Relaxed crystal structures

InNbO3 (R3m), relaxed in r2SCAN+rVV10:
{"group": "R3m", "cell": {"a": 5.754, "c": 7.068}, "sites": [["In", "3a", 0, 0, 0], ["Nb", "3a", 0, 0, 0.4957], ["O", "9b", 0.1657, 0.8343, 0.2838]]}

InNbO3 (P4mm), relaxed in r2SCAN+rVV10:
{"group": "P4mm", "cell": {"a": 3.887, "c": 4.823}, "sites": [["In", "1a", 0, 0, 0], ["Nb", "1b", 0.5, 0.5, 0.5271], ["O", "1b", 0.5, 0.5, 0.1607], ["O", "2c", 0.5, 0, 0.6282]]}

TaNbO5 (Cm), relaxed in r2SCAN+rVV10:
{"group": "Cm", "cell": {"a": 12.928, "b": 3.825, "c": 3.914, "beta": 90.58}, "sites": [["Nb", "2a", 0.146, 0, 0.07], ["Ta", "2a", 0.8536, 0, 0.9701], ["O", "2a", 0.001, 0, 0.0144], ["O", "2a", 0.1509, 0, 0.5266], ["O", "2a", 0.8523, 0, 0.5012], ["O", "2a", 0.3167, 0, 1.0111], ["O", "2a", 0.6866, 0, 0.0166]]}

TaNbO5 (P-1), relaxed in r2SCAN+rVV10:
{"group": "P-1", "cell": {"a": 4.857, "b": 5.526, "c": 6.831, "alpha": 103.62, "beta": 110.65, "gamma": 90.2}, "sites": [["Ta", "2i", 0.0995, 0.2425, 0.2159], ["Nb", "2i", 0.3836, 0.2561, 0.7746], ["O", "2i", 0.0975, 0.2477, 0.4974], ["O", "2i", 0.1327, 0.1276, 0.9117], ["O", "2i", 0.2762, 0.6279, 0.9098], ["O", "2i", 0.3354, 0.5326, 0.2833], ["O", "2i", 0.4482, 0.0307, 0.2817]]}

Nb2WO8 (Pmmn), relaxed in r2SCAN+rVV10:
{"group": "Pmmn", "origin": 1, "cell": {"a": 20.516, "b": 3.779, "c": 3.941}, "sites": [["W", "2a", 0, 0, 0.0826], ["Nb", "4f", 0.1837, 0, 0.0629], ["O", "2a", 0, 0, 0.5256], ["O", "2b", 0, 0.5, 0.0278], ["O", "4f", 0.0916, 0, 0.0145], ["O", "4f", 0.185, 0, 0.5161], ["O", "4f", 0.2903, 0, -0.0034]]}

Nb2WO8 (P21/m), relaxed in r2SCAN+rVV10:
{"group": "P2_1/m", "cell": {"a": 3.822, "b": 20.359, "c": 3.932, "beta": 89.87}, "sites": [["W", "2e", 0.8234, 0.25, 0.0807], ["Nb", "4f", 0.7497, 0.4342, 0.0617], ["O", "2e", 0.7946, 0.25, 0.5261], ["O", "2e", 0.2859, 0.25, 0.0291], ["O", "4f", 0.7614, 0.3414, 0.013], ["O", "4f", 0.7477, 0.4355, 0.5159], ["O", "4f", 0.7503, 0.5409, 0.9953]]}

NbSbO5 (Cc), relaxed in r2SCAN+rVV10:
{"group": "Cc", "cell": {"a": 12.903, "b": 4.794, "c": 5.434, "beta": 104.12}, "sites": [["Sb", "4a", 0.107, 0.2565, 0.215], ["Nb", "4a", 0.8838, 0.2595, 0.7519], ["O", "4a", 0.2512, 0.0959, 0.2528], ["O", "4a", 0.9566, 0.4206, 0.1231], ["O", "4a", 0.0496, 0.0752, 0.8726], ["O", "4a", 0.1513, 0.4245, 0.5437], ["O", "4a", 0.862, 0.0657, 0.4558]]}
